Relaxed surfaces of W2B (I4/mcm)

Miller indices refer to the conventional cell with roughly a = 5.6 Å, c = 4.7 Å. A slab's termination, or an adsorbate's site, needn't be the most stable one. Unless it was free, the lattice is the bulk crystal's, which may come from another functional.

A (001) slab with H added as an adsorbate (8 B, 1 H and 16 W atoms), relaxed in RPBE with the first 14 atoms held:
25
Lattice="5.6049 0 0 0 5.6049 0 0 0 23.1472" pbc="T T F"
B 0 0 6.597
B 2.802 2.802 6.597
W 3.771 0.968 7.335
W 0.968 1.834 7.335
W 4.637 3.771 7.335
W 1.834 4.637 7.335
B 0 0 8.522
B 2.802 2.802 8.522
W 1.849 0.953 9.723
W 4.652 1.849 9.723
W 0.953 3.756 9.723
W 3.756 4.652 9.723
B 0 0 10.924
B 2.802 2.802 10.924
W 3.77 0.962 12.148
W 4.638 3.769 12.149
W 1.841 4.637 12.148
W 0.965 1.838 12.154
B 5.599 0.017 13.443
B 2.785 2.809 13.443
W 1.858 0.945 14.465
W 4.576 1.825 14.472
W 0.978 3.832 14.472
W 3.793 4.614 14.462
H 0.697 2.105 15.539

A (001) slab with H added as an adsorbate (8 B, 1 H and 16 W atoms), relaxed in RPBE with the first 14 atoms held:
25
Lattice="5.6049 0 0 0 5.6049 0 0 0 23.1472" pbc="T T F"
B 0 0 6.597
B 2.802 2.802 6.597
W 3.771 0.968 7.335
W 0.968 1.834 7.335
W 4.637 3.771 7.335
W 1.834 4.637 7.335
B 0 0 8.522
B 2.802 2.802 8.522
W 1.849 0.953 9.723
W 4.652 1.849 9.723
W 0.953 3.756 9.723
W 3.756 4.652 9.723
B 0 0 10.924
B 2.802 2.802 10.924
W 3.765 0.962 12.124
W 1.84 4.643 12.124
W 0.965 1.838 12.159
W 4.64 3.767 12.159
B 0 0 13.443
B 2.802 2.802 13.443
W 1.874 0.928 14.451
W 4.592 1.79 14.503
W 1.013 3.815 14.503
W 3.73 4.677 14.451
H 0 2.802 15.736

A (001) slab with OH added as an adsorbate (8 B, 1 H, 1 O and 16 W atoms), relaxed in RPBE with the first 14 atoms held:
26
Lattice="5.6049 0 0 0 5.6049 0 0 0 23.1472" pbc="T T F"
B 0 0 6.597
B 2.802 2.802 6.597
W 3.771 0.968 7.335
W 0.968 1.834 7.335
W 4.637 3.771 7.335
W 1.834 4.637 7.335
B 0 0 8.522
B 2.802 2.802 8.522
W 1.849 0.953 9.723
W 4.652 1.849 9.723
W 0.953 3.756 9.723
W 3.756 4.652 9.723
B 0 0 10.924
B 2.802 2.802 10.924
W 0.97 1.851 12.135
W 4.654 3.773 12.134
W 1.845 4.648 12.115
W 3.765 0.962 12.163
B 5.568 0.009 13.394
B 2.812 2.764 13.392
W 1.012 3.814 14.42
W 1.726 0.952 14.486
W 4.737 1.935 14.508
W 3.755 4.527 14.485
O 3.54 0.734 15.831
H 3.498 0.688 16.8

A (001) slab (8 B and 16 W atoms), relaxed in RPBE with the first 14 atoms held:
24
Lattice="5.6049 0 0 0 5.6049 0 0 0 23.1472" pbc="T T F"
B 0 0 6.597
B 2.802 2.802 6.597
W 3.771 0.968 7.335
W 0.968 1.834 7.335
W 4.637 3.771 7.335
W 1.834 4.637 7.335
B 0 0 8.522
B 2.802 2.802 8.522
W 1.849 0.953 9.723
W 4.652 1.849 9.723
W 0.953 3.756 9.723
W 3.756 4.652 9.723
B 0 0 10.924
B 2.802 2.802 10.924
W 3.77 0.967 12.146
W 0.967 1.835 12.145
W 4.639 3.77 12.145
W 1.835 4.638 12.146
B -0.001 0 13.438
B 2.803 2.802 13.432
W 1.831 0.974 14.463
W 4.631 1.831 14.464
W 0.977 3.776 14.463
W 3.774 4.63 14.463

A (001) slab with N added as an adsorbate (8 B, 1 N and 16 W atoms), relaxed in RPBE with the first 14 atoms held:
25
Lattice="5.6049 0 0 0 5.6049 0 0 0 23.1472" pbc="T T F"
B 0 0 6.597
B 2.802 2.802 6.597
W 3.771 0.968 7.335
W 0.968 1.834 7.335
W 4.637 3.771 7.335
W 1.834 4.637 7.335
B 0 0 8.522
B 2.802 2.802 8.522
W 1.849 0.953 9.723
W 4.652 1.849 9.723
W 0.953 3.756 9.723
W 3.756 4.652 9.723
B 0 0 10.924
B 2.802 2.802 10.924
W 3.755 0.958 12.131
W 0.958 1.844 12.125
W 1.844 4.652 12.131
W 4.642 3.765 12.177
B 5.589 0 13.423
B 2.803 2.819 13.423
W 1.823 0.98 14.382
W 4.608 1.822 14.507
W 0.98 3.799 14.507
W 3.789 4.618 14.552
N 4.943 3.464 15.626

A (001) slab with N added as an adsorbate (8 B, 1 N and 16 W atoms), relaxed in RPBE with the first 14 atoms held:
25
Lattice="5.6049 0 0 0 5.6049 0 0 0 23.1472" pbc="T T F"
B 0 0 6.597
B 2.802 2.802 6.597
W 3.771 0.968 7.335
W 0.968 1.834 7.335
W 4.637 3.771 7.335
W 1.834 4.637 7.335
B 0 0 8.522
B 2.802 2.802 8.522
W 1.849 0.953 9.723
W 4.652 1.849 9.723
W 0.953 3.756 9.723
W 3.756 4.652 9.723
B 0 0 10.924
B 2.802 2.802 10.924
W 3.728 0.999 12.154
W 0.999 1.877 12.154
W 4.605 3.728 12.154
W 1.877 4.605 12.154
B 0 0 12.989
B 2.802 2.802 13.656
W 1.768 0.907 14.473
W 4.697 1.768 14.473
W 0.907 3.837 14.473
W 3.837 4.697 14.473
N 0 0 15.25

A (001) slab with O added as an adsorbate (8 B, 1 O and 16 W atoms), relaxed in RPBE with the first 14 atoms held:
25
Lattice="5.6049 0 0 0 5.6049 0 0 0 23.1472" pbc="T T F"
B 0 0 6.597
B 2.802 2.802 6.597
W 3.771 0.968 7.335
W 0.968 1.834 7.335
W 4.637 3.771 7.335
W 1.834 4.637 7.335
B 0 0 8.522
B 2.802 2.802 8.522
W 1.849 0.953 9.723
W 4.652 1.849 9.723
W 0.953 3.756 9.723
W 3.756 4.652 9.723
B 0 0 10.924
B 2.802 2.802 10.924
W 3.76 0.963 12.137
W 0.96 1.842 12.128
W 1.84 4.647 12.137
W 4.644 3.763 12.168
B 2.804 2.811 13.422
B 5.596 5.603 13.422
W 1.83 0.973 14.404
W 4.612 1.792 14.495
W 1.011 3.795 14.495
W 3.763 4.645 14.507
O 4.93 3.477 15.681
